Relaxed structures from a DFT study of SiBr2Cl adsorbed on Si-terminated ZrSi2(021) (axes c < a < b)

They can include metastable forms and reference structures, such as a clean host or a free molecule. Learned potentials proposed many of the starting structures, and made any amorphous part.

A slab (Br2ClSi37Zr18), relaxed in rev-vdW-DF2 with the first 30 atoms held:
58
Lattice="9.9472 0 0 -3.7619 9.2084 0 0 0 25" pbc="T T F"
Si 2.498 0.55 6
Si 4.559 3.619 6
Si 6.621 6.689 6
Si 7.399 1.712 6.352
Si -0.487 4.781 6.352
Si 1.575 7.851 6.352
Zr 9.669 0.187 7.045
Zr 1.783 3.256 7.045
Zr 3.845 6.326 7.045
Zr 4.782 1.242 7.301
Zr 6.844 4.311 7.301
Zr -1.041 7.381 7.301
Si -0.833 2.787 7.994
Si 1.229 5.856 7.994
Si 3.291 8.926 7.994
Si 2.007 0.879 8.345
Si 4.068 3.949 8.345
Si 6.13 7.018 8.345
Si 5.917 2.707 9.291
Si -1.969 5.777 9.291
Si 0.093 8.846 9.291
Si 8.756 0.8 9.642
Si 0.871 3.869 9.642
Si 2.932 6.939 9.642
Zr 3.141 2.345 10.335
Zr 5.202 5.414 10.335
Zr -2.683 8.484 10.335
Zr 6.14 0.33 10.591
Zr 8.202 3.4 10.591
Zr 0.316 6.469 10.591
Si 0.513 1.892 11.269
Si 2.567 4.948 11.269
Si 4.629 8.027 11.31
Si -2.46 6.107 11.635
Si 5.404 3.037 11.654
Si -0.406 9.196 11.655
Si 7.239 1.802 12.583
Si -0.649 4.89 12.591
Si 1.431 7.964 12.583
Si 2.259 2.937 12.973
Si 4.29 5.969 13.026
Si -3.542 9.118 13.027
Zr 6.64 4.427 13.602
Zr -1.225 7.526 13.603
Zr 4.564 1.389 13.652
Zr -0.387 2.496 13.865
Zr 1.667 5.553 13.865
Zr 3.725 8.634 13.922
Si 6.064 7.062 14.316
Si 1.855 1.051 14.536
Si 3.852 4.024 14.535
Si 7.03 1.995 14.913
Si -0.874 5.041 14.928
Si 1.174 8.085 14.913
Si 5.789 7.245 16.604
Cl 4.046 8.425 16.873
Br 5.433 5.32 17.691
Br -2.503 8.288 17.693

A slab (Br2ClSi37Zr18), relaxed in rev-vdW-DF2 with the first 30 atoms held:
58
Lattice="9.9472 0 0 -3.7619 9.2084 0 0 0 25" pbc="T T F"
Si 2.498 0.55 6
Si 4.559 3.619 6
Si 6.621 6.689 6
Si 7.399 1.712 6.352
Si -0.487 4.781 6.352
Si 1.575 7.851 6.352
Zr 9.669 0.187 7.045
Zr 1.783 3.256 7.045
Zr 3.845 6.326 7.045
Zr 4.782 1.242 7.301
Zr 6.844 4.311 7.301
Zr -1.041 7.381 7.301
Si -0.833 2.787 7.994
Si 1.229 5.856 7.994
Si 3.291 8.926 7.994
Si 2.007 0.879 8.345
Si 4.068 3.949 8.345
Si 6.13 7.018 8.345
Si 5.917 2.707 9.291
Si -1.969 5.777 9.291
Si 0.093 8.846 9.291
Si 8.756 0.8 9.642
Si 0.871 3.869 9.642
Si 2.932 6.939 9.642
Zr 3.141 2.345 10.335
Zr 5.202 5.414 10.335
Zr -2.683 8.484 10.335
Zr 6.14 0.33 10.591
Zr 8.202 3.4 10.591
Zr 0.316 6.469 10.591
Si 0.505 1.888 11.312
Si 2.575 4.961 11.27
Si 4.628 8.018 11.268
Si -0.397 9.177 11.635
Si 5.418 3.055 11.655
Si -2.479 6.106 11.653
Si 7.254 1.826 12.584
Si -0.645 4.872 12.583
Si 1.414 7.96 12.59
Si 2.284 2.98 13.028
Si 4.324 6.008 12.977
Si -3.597 9.037 13.021
Zr 4.598 1.388 13.606
Zr -1.245 7.497 13.598
Zr 6.626 4.459 13.652
Zr -0.398 2.497 13.925
Zr 1.675 5.566 13.864
Zr 3.73 8.623 13.865
Si 1.933 0.921 14.315
Si 3.915 4.122 14.538
Si 5.918 7.099 14.537
Si 7.001 1.948 14.913
Si -0.857 5.067 14.91
Si 1.189 8.109 14.927
Si 1.76 1.023 16.618
Br -0.07 2.328 17.048
Br 3.516 1.981 17.63
Cl -2.31 8.426 17.582

A slab (Br2ClSi37Zr18), relaxed in rev-vdW-DF2 with the first 30 atoms held:
58
Lattice="9.9472 0 0 -3.7619 9.2084 0 0 0 25" pbc="T T F"
Si 2.498 0.55 6
Si 4.559 3.619 6
Si 6.621 6.689 6
Si 7.399 1.712 6.352
Si -0.487 4.781 6.352
Si 1.575 7.851 6.352
Zr 9.669 0.187 7.045
Zr 1.783 3.256 7.045
Zr 3.845 6.326 7.045
Zr 4.782 1.242 7.301
Zr 6.844 4.311 7.301
Zr -1.041 7.381 7.301
Si -0.833 2.787 7.994
Si 1.229 5.856 7.994
Si 3.291 8.926 7.994
Si 2.007 0.879 8.345
Si 4.068 3.949 8.345
Si 6.13 7.018 8.345
Si 5.917 2.707 9.291
Si -1.969 5.777 9.291
Si 0.093 8.846 9.291
Si 8.756 0.8 9.642
Si 0.871 3.869 9.642
Si 2.932 6.939 9.642
Zr 3.141 2.345 10.335
Zr 5.202 5.414 10.335
Zr -2.683 8.484 10.335
Zr 6.14 0.33 10.591
Zr 8.202 3.4 10.591
Zr 0.316 6.469 10.591
Si 0.511 1.884 11.291
Si 2.575 4.957 11.278
Si 4.632 8.02 11.278
Si -0.401 9.178 11.645
Si 5.402 3.058 11.658
Si -2.488 6.12 11.659
Si 7.233 1.826 12.576
Si -0.655 4.891 12.577
Si 1.417 7.957 12.591
Si 2.273 2.966 13.029
Si 4.318 6.009 12.978
Si -3.586 9.053 13.028
Zr 4.587 1.39 13.625
Zr 6.615 4.465 13.635
Zr -1.252 7.506 13.626
Zr -0.412 2.503 13.822
Zr 1.671 5.556 13.874
Zr 3.736 8.631 13.875
Si 1.899 0.951 14.42
Si 3.917 4.103 14.525
Si 5.93 7.102 14.526
Si 7.03 1.966 14.911
Si -0.859 5.025 14.912
Si 1.196 8.106 14.93
Si 1.626 1.128 16.752
Br 9.629 0.296 17.509
Br 1.749 3.232 17.524
Cl 3.11 0.074 17.757

A slab (Br2ClSi37Zr18), relaxed in rev-vdW-DF2 with the first 30 atoms held:
58
Lattice="9.9472 0 0 -3.7619 9.2084 0 0 0 25" pbc="T T F"
Si 2.498 0.55 6
Si 4.559 3.619 6
Si 6.621 6.689 6
Si 7.399 1.712 6.352
Si -0.487 4.781 6.352
Si 1.575 7.851 6.352
Zr 9.669 0.187 7.045
Zr 1.783 3.256 7.045
Zr 3.845 6.326 7.045
Zr 4.782 1.242 7.301
Zr 6.844 4.311 7.301
Zr -1.041 7.381 7.301
Si -0.833 2.787 7.994
Si 1.229 5.856 7.994
Si 3.291 8.926 7.994
Si 2.007 0.879 8.345
Si 4.068 3.949 8.345
Si 6.13 7.018 8.345
Si 5.917 2.707 9.291
Si -1.969 5.777 9.291
Si 0.093 8.846 9.291
Si 8.756 0.8 9.642
Si 0.871 3.869 9.642
Si 2.932 6.939 9.642
Zr 3.141 2.345 10.335
Zr 5.202 5.414 10.335
Zr -2.683 8.484 10.335
Zr 6.14 0.33 10.591
Zr 8.202 3.4 10.591
Zr 0.316 6.469 10.591
Si 0.498 1.875 11.271
Si 2.558 4.952 11.256
Si 4.633 8.039 11.283
Si -2.431 6.105 11.632
Si 5.435 3.014 11.651
Si -0.402 9.168 11.651
Si 7.265 1.787 12.583
Si -0.604 4.887 12.586
Si 1.444 7.935 12.569
Si 4.314 6.062 12.936
Si 2.206 2.856 13.015
Si -3.54 9.143 13.015
Zr 4.583 1.324 13.643
Zr 6.7 4.426 13.584
Zr -1.23 7.527 13.641
Zr 1.718 5.554 13.836
Zr -0.389 2.495 13.873
Zr 3.729 8.631 13.887
Si 4.064 3.947 14.126
Si 6.058 7.016 14.348
Si 1.829 0.979 14.595
Si 7.038 1.984 14.921
Si -0.83 5.043 14.931
Si 1.189 8.079 14.899
Br 3.112 5.068 16.419
Si 5.05 6.639 16.378
Cl 4.022 8.398 16.941
Br 6.173 5.929 18.177
